Relaxed structures from a DFT study of CH3NCHC(CH2)O adsorbed on Ni/Si-terminated NiSi(010) (axes b < a < c)

They can include metastable forms and reference structures, such as a clean host or a free molecule. Learned potentials proposed many of the starting structures, and made any amorphous part.

A slab (C4H6NNi40OSi40), relaxed in rev-vdW-DF2 with the first 32 atoms held:
92
Lattice="11.2008 0 0 -5.6004 10.3126 0 0 0 22.5" pbc="T T F"
Ni 1.742 0.04 6
Ni 7.342 0.04 6
Si -0.473 0.931 6
Si 5.128 0.931 6
Ni 1.058 2.618 6
Ni 6.659 2.618 6
Si 3.273 3.509 6
Si 8.873 3.509 6
Ni 1.742 5.196 6
Ni 7.343 5.196 6
Si -0.473 6.087 6
Si 5.128 6.087 6
Ni 1.058 7.774 6
Ni 6.659 7.774 6
Si -2.328 8.666 6
Si 3.273 8.666 6
Si 2.328 1.647 7.682
Si 7.928 1.647 7.682
Ni -1.058 2.538 7.682
Ni 4.542 2.538 7.682
Si 0.473 4.225 7.682
Si 6.073 4.225 7.682
Ni -1.742 5.117 7.682
Ni 3.858 5.117 7.682
Si -3.273 6.803 7.682
Si 2.328 6.803 7.682
Ni -1.058 7.695 7.682
Ni 4.542 7.695 7.682
Si 0.473 9.382 7.682
Si 6.073 9.382 7.682
Ni -1.742 10.273 7.682
Ni 3.858 10.273 7.682
Si 5.151 0.909 9.341
Ni 1.032 2.625 9.342
Si 3.208 3.498 9.303
Ni 7.374 5.203 9.345
Si 5.187 6.113 9.282
Ni 6.681 7.8 9.345
Si 3.253 8.704 9.328
Ni 1.74 0.053 9.399
Ni 7.341 0.056 9.375
Si -0.48 0.93 9.365
Ni 6.687 2.618 9.387
Si 8.883 3.505 9.356
Ni 1.71 5.208 9.371
Si -0.486 6.09 9.367
Ni 1.026 7.787 9.352
Si -2.307 8.662 9.383
Ni 3.867 5.144 10.843
Ni 4.537 2.533 10.909
Ni 4.521 7.704 10.938
Ni -1.06 2.532 11.046
Si 6.001 4.259 10.954
Si -3.263 6.777 11.047
Si 2.359 6.846 10.966
Si 0.429 9.336 11.043
Si 6.041 9.365 11.023
Ni -1.741 10.275 11.034
Si 7.969 1.645 11.098
Si 2.348 1.707 11.055
Si 0.482 4.183 11.088
Ni -1.714 5.104 11.054
Ni -1.096 7.647 11.137
Ni 3.89 10.278 11.096
Ni 7.322 0.022 12.54
Ni 1.719 0.089 12.495
Ni 6.587 2.704 12.491
Ni 1.891 5.26 12.468
Ni 7.181 5.255 12.52
Ni 6.584 7.775 12.538
Si 5.221 0.919 12.613
Si 3.368 3.554 12.601
Ni 1.074 7.747 12.558
Si -0.38 0.99 12.698
Ni 1.188 2.709 12.737
Si 8.727 3.588 12.659
Si 5.028 6.062 12.65
Si -2.492 8.648 12.663
Si 3.198 8.591 12.66
Si -0.318 5.938 12.77
O 10.221 1.436 14.254
C -1.396 3.817 14.277
N -0.853 5.168 14.266
C -0.397 2.694 14.418
C 0.906 2.822 14.852
H 9.091 3.704 15.119
H 1.442 1.941 15.208
H 1.262 3.802 15.169
H -0.491 6.905 15.393
C -0.997 5.934 15.5
H -2.06 6.127 15.738
H -0.54 5.401 16.352

A slab (C4H6NNi40OSi40), relaxed in rev-vdW-DF2 with the first 32 atoms held:
92
Lattice="11.2008 0 0 -5.6004 10.3126 0 0 0 22.5" pbc="T T F"
Ni 1.742 0.04 6
Ni 7.342 0.04 6
Si -0.473 0.931 6
Si 5.128 0.931 6
Ni 1.058 2.618 6
Ni 6.659 2.618 6
Si 3.273 3.509 6
Si 8.873 3.509 6
Ni 1.742 5.196 6
Ni 7.343 5.196 6
Si -0.473 6.087 6
Si 5.128 6.087 6
Ni 1.058 7.774 6
Ni 6.659 7.774 6
Si -2.328 8.666 6
Si 3.273 8.666 6
Si 2.328 1.647 7.682
Si 7.928 1.647 7.682
Ni -1.058 2.538 7.682
Ni 4.542 2.538 7.682
Si 0.473 4.225 7.682
Si 6.073 4.225 7.682
Ni -1.742 5.117 7.682
Ni 3.858 5.117 7.682
Si -3.273 6.803 7.682
Si 2.328 6.803 7.682
Ni -1.058 7.695 7.682
Ni 4.542 7.695 7.682
Si 0.473 9.382 7.682
Si 6.073 9.382 7.682
Ni -1.742 10.273 7.682
Ni 3.858 10.273 7.682
Ni 7.392 0.048 9.347
Si 5.22 0.958 9.257
Si 3.255 3.569 9.324
Si -0.456 6.054 9.336
Ni 6.627 7.78 9.344
Si -2.411 8.646 9.281
Ni 1.704 0.055 9.358
Si 10.691 0.932 9.386
Ni 1.015 2.63 9.351
Ni 6.695 2.652 9.36
Si 8.896 3.496 9.39
Ni 1.729 5.214 9.388
Ni 7.339 5.21 9.4
Si 5.119 6.088 9.372
Ni 1.088 7.771 9.381
Si 3.291 8.667 9.358
Ni -1.714 10.294 10.777
Si 2.394 1.697 10.915
Ni 4.547 2.556 10.891
Ni -1.075 7.682 10.857
Si 0.407 9.413 10.942
Si 0.391 4.172 11.033
Si 6.052 4.24 11.049
Ni -1.778 5.111 11.039
Ni 4.537 7.704 11.046
Si 7.923 1.591 11.078
Ni 3.914 5.152 11.111
Si 2.36 6.811 11.1
Si -3.268 6.876 11.077
Si 6.11 9.33 11.074
Ni 3.9 10.241 11.12
Ni -1.114 2.471 11.187
Ni 1.972 0.115 12.412
Ni 1.124 2.604 12.519
Ni 6.542 2.6 12.536
Ni 1.71 5.162 12.498
Ni 0.909 7.843 12.479
Ni 7.16 0.07 12.562
Si 4.981 0.877 12.643
Si 3.234 3.437 12.596
Ni 7.296 5.28 12.558
Si -0.407 6.04 12.605
Si -2.125 8.723 12.604
Si -0.22 0.806 12.725
Si 8.655 3.497 12.672
Si 3.054 8.668 12.678
Si 5.241 6.264 12.783
Ni 6.85 7.958 12.766
O 10.54 0.03 14.212
N 4.398 6.722 14.277
C 4.026 8.123 14.312
C 5.215 9.034 14.443
C 6.474 8.603 14.81
H 2.607 5.718 14.869
H 4.132 4.832 15.147
H -3.984 9.354 15.081
C 3.676 5.832 15.164
H 6.572 7.606 15.245
H 3.335 8.323 15.153
H 3.706 6.21 16.2

A slab (C4H6NNi40OSi40), relaxed in rev-vdW-DF2 with the first 32 atoms held:
92
Lattice="11.2008 0 0 -5.6004 10.3126 0 0 0 22.5" pbc="T T F"
Ni 1.742 0.04 6
Ni 7.342 0.04 6
Si -0.473 0.931 6
Si 5.128 0.931 6
Ni 1.058 2.618 6
Ni 6.659 2.618 6
Si 3.273 3.509 6
Si 8.873 3.509 6
Ni 1.742 5.196 6
Ni 7.343 5.196 6
Si -0.473 6.087 6
Si 5.128 6.087 6
Ni 1.058 7.774 6
Ni 6.659 7.774 6
Si -2.328 8.666 6
Si 3.273 8.666 6
Si 2.328 1.647 7.682
Si 7.928 1.647 7.682
Ni -1.058 2.538 7.682
Ni 4.542 2.538 7.682
Si 0.473 4.225 7.682
Si 6.073 4.225 7.682
Ni -1.742 5.117 7.682
Ni 3.858 5.117 7.682
Si -3.273 6.803 7.682
Si 2.328 6.803 7.682
Ni -1.058 7.695 7.682
Ni 4.542 7.695 7.682
Si 0.473 9.382 7.682
Si 6.073 9.382 7.682
Ni -1.742 10.273 7.682
Ni 3.858 10.273 7.682
Ni 7.377 0.042 9.345
Si 5.216 0.912 9.278
Ni 1.01 2.63 9.344
Si 3.183 3.537 9.257
Si 5.144 6.149 9.328
Si -2.342 8.631 9.34
Ni 1.715 0.032 9.379
Si -0.489 0.936 9.357
Ni 6.701 2.639 9.358
Si 8.913 3.508 9.387
Ni 1.708 5.227 9.363
Ni 7.387 5.203 9.352
Si -0.492 6.076 9.389
Ni 1.064 7.793 9.403
Ni 6.673 7.793 9.387
Si 3.283 8.663 9.373
Ni 4.514 2.555 10.773
Si 2.389 1.68 10.94
Si 6.001 4.276 10.913
Ni 3.852 5.136 10.9
Ni -1.726 10.267 10.852
Si -3.19 6.754 11.034
Ni -1.022 7.687 11.041
Ni 3.866 10.282 11.044
Si 7.892 1.594 11.076
Ni -1.1 2.504 11.124
Si 0.476 4.164 11.076
Si 2.347 6.818 11.056
Ni 4.486 7.728 11.113
Si 6.041 9.388 11.094
Si 0.463 9.457 11.075
Ni -1.686 5.053 11.182
Ni 6.431 2.696 12.409
Ni 1.888 0.105 12.475
Ni 1.856 5.17 12.538
Ni 7.277 5.179 12.515
Ni 6.693 7.747 12.497
Si 4.92 0.994 12.6
Ni 1.237 2.644 12.563
Si 3.419 3.443 12.647
Si 5.171 6.021 12.599
Ni 1.098 7.865 12.559
Si -2.387 8.622 12.615
Si -0.259 0.929 12.677
Si 8.623 3.385 12.73
Si -0.252 6.077 12.662
Ni 7.144 0.223 12.766
Si 3.155 8.843 12.781
O 9.056 2.608 14.22
C 9.971 0.388 14.313
N 3.998 9.3 14.274
C 8.781 1.299 14.447
C 7.522 0.867 14.81
H 5.759 8.279 14.924
H 6.779 1.617 15.083
H 10.665 0.585 15.151
H 4.216 7.414 15.163
C 4.684 8.408 15.188
H 1.822 10.181 15.242
H 4.627 8.793 16.221

A slab (C4H6NNi40OSi40), relaxed in rev-vdW-DF2 with the first 32 atoms held:
92
Lattice="11.2008 0 0 -5.6004 10.3126 0 0 0 22.5" pbc="T T F"
Ni 1.742 0.04 6
Ni 7.342 0.04 6
Si -0.473 0.931 6
Si 5.128 0.931 6
Ni 1.058 2.618 6
Ni 6.659 2.618 6
Si 3.273 3.509 6
Si 8.873 3.509 6
Ni 1.742 5.196 6
Ni 7.343 5.196 6
Si -0.473 6.087 6
Si 5.128 6.087 6
Ni 1.058 7.774 6
Ni 6.659 7.774 6
Si -2.328 8.666 6
Si 3.273 8.666 6
Si 2.328 1.647 7.682
Si 7.928 1.647 7.682
Ni -1.058 2.538 7.682
Ni 4.542 2.538 7.682
Si 0.473 4.225 7.682
Si 6.073 4.225 7.682
Ni -1.742 5.117 7.682
Ni 3.858 5.117 7.682
Si -3.273 6.803 7.682
Si 2.328 6.803 7.682
Ni -1.058 7.695 7.682
Ni 4.542 7.695 7.682
Si 0.473 9.382 7.682
Si 6.073 9.382 7.682
Ni -1.742 10.273 7.682
Ni 3.858 10.273 7.682
Si 5.149 0.903 9.334
Ni 1.03 2.629 9.345
Si 3.196 3.496 9.292
Ni 7.386 5.21 9.35
Si 5.201 6.122 9.273
Ni 1.023 7.783 9.349
Si 3.263 8.705 9.332
Ni 1.742 0.051 9.401
Ni 7.339 0.052 9.371
Si -0.466 0.929 9.357
Ni 6.683 2.619 9.372
Si 8.887 3.518 9.356
Ni 1.701 5.21 9.375
Si -0.505 6.082 9.389
Ni 6.688 7.805 9.356
Si -2.308 8.654 9.384
Ni 3.871 5.145 10.805
Ni 4.528 2.529 10.873
Si 6.001 4.261 10.937
Si 2.375 6.853 10.949
Ni 4.535 7.707 10.947
Ni -1.062 2.536 11.032
Si 0.413 9.342 11.027
Ni -1.758 10.267 11.034
Si 7.959 1.645 11.071
Si 2.353 1.709 11.059
Si 0.498 4.175 11.111
Ni -1.699 5.088 11.135
Si -3.265 6.76 11.065
Si 6.05 9.382 11.053
Ni 3.91 10.297 11.069
Ni -1.101 7.645 11.155
Ni 7.321 0.029 12.512
Ni 1.708 0.109 12.54
Ni 6.525 2.682 12.46
Ni 7.204 5.211 12.534
Ni 1.914 5.279 12.452
Ni 1.113 7.788 12.533
Ni 6.574 7.751 12.545
Si 5.198 0.891 12.619
Si 8.68 3.482 12.644
Si 3.492 3.606 12.628
Si 5.042 6.005 12.649
Si 3.222 8.624 12.636
Si -0.353 1.11 12.731
Ni 1.319 2.742 12.746
Si -2.514 8.649 12.672
Si -0.297 6.025 12.763
N 10.018 1.55 14.219
C 9.584 2.922 14.317
O 0.687 3.546 14.524
C -0.512 3.919 14.548
C -0.821 5.365 14.574
H -1.877 5.602 14.773
H 8.797 3.049 15.085
H -0.147 5.899 15.26
H 4.912 10.117 15.276
C 10.207 0.841 15.479
H 9.262 0.814 16.048
H -0.216 1.315 16.105

A slab (C4H6NNi40OSi40), relaxed in rev-vdW-DF2 with the first 32 atoms held:
92
Lattice="11.2008 0 0 -5.6004 10.3126 0 0 0 22.5" pbc="T T F"
Ni 1.742 0.04 6
Ni 7.342 0.04 6
Si -0.473 0.931 6
Si 5.128 0.931 6
Ni 1.058 2.618 6
Ni 6.659 2.618 6
Si 3.273 3.509 6
Si 8.873 3.509 6
Ni 1.742 5.196 6
Ni 7.343 5.196 6
Si -0.473 6.087 6
Si 5.128 6.087 6
Ni 1.058 7.774 6
Ni 6.659 7.774 6
Si -2.328 8.666 6
Si 3.273 8.666 6
Si 2.328 1.647 7.682
Si 7.928 1.647 7.682
Ni -1.058 2.538 7.682
Ni 4.542 2.538 7.682
Si 0.473 4.225 7.682
Si 6.073 4.225 7.682
Ni -1.742 5.117 7.682
Ni 3.858 5.117 7.682
Si -3.273 6.803 7.682
Si 2.328 6.803 7.682
Ni -1.058 7.695 7.682
Ni 4.542 7.695 7.682
Si 0.473 9.382 7.682
Si 6.073 9.382 7.682
Ni -1.742 10.273 7.682
Ni 3.858 10.273 7.682
Ni 7.319 0.066 9.341
Si -0.467 0.966 9.328
Si 5.191 6.057 9.305
Ni 1.028 7.783 9.345
Si 3.205 8.685 9.273
Ni 1.764 0.053 9.36
Si 5.103 0.916 9.386
Ni 1.068 2.632 9.372
Ni 6.639 2.617 9.37
Si 3.268 3.497 9.354
Si 8.869 3.531 9.353
Ni 1.725 5.199 9.401
Ni 7.369 5.211 9.357
Si -0.497 6.094 9.376
Ni 6.701 7.791 9.378
Si -2.293 8.686 9.384
Ni 4.549 7.689 10.803
Ni 3.826 10.283 10.925
Si 7.925 1.647 11.037
Ni -1.106 2.549 11.015
Si 6.036 4.222 11.004
Ni 3.878 5.113 10.974
Si 2.391 6.863 10.989
Si 5.985 9.434 10.951
Si 2.364 1.61 11.051
Ni 4.518 2.515 11.054
Si 0.425 4.22 11.059
Ni -1.723 5.138 11.108
Si -3.268 6.796 11.097
Ni -1.08 7.688 11.094
Si 0.534 9.348 11.059
Ni -1.659 10.253 11.198
Ni 1.585 0.097 12.53
Ni 1.014 2.609 12.53
Ni 6.627 2.646 12.539
Ni 1.798 5.263 12.458
Ni 6.499 7.855 12.481
Si 3.142 3.485 12.638
Ni 7.248 5.225 12.568
Ni 1.245 7.861 12.63
Si 3.511 8.574 12.648
Ni 7.588 0.021 12.674
Si 10.641 0.898 12.699
Si 8.736 3.5 12.661
Si -0.304 6.129 12.728
Si 5.106 6.084 12.657
Si -2.558 8.703 12.666
Si 5.385 0.784 12.762
O -1.828 8.608 14.205
N 0.531 10.195 14.213
C -0.662 8.012 14.489
C 0.506 8.772 14.476
C -0.732 6.531 14.594
H -1.714 6.203 14.957
H 1.36 8.412 15.065
H 6.487 1.733 15.173
H 0.081 6.1 15.196
C 6.383 0.67 15.439
H 7.319 0.335 15.913
H 5.55 0.545 16.151
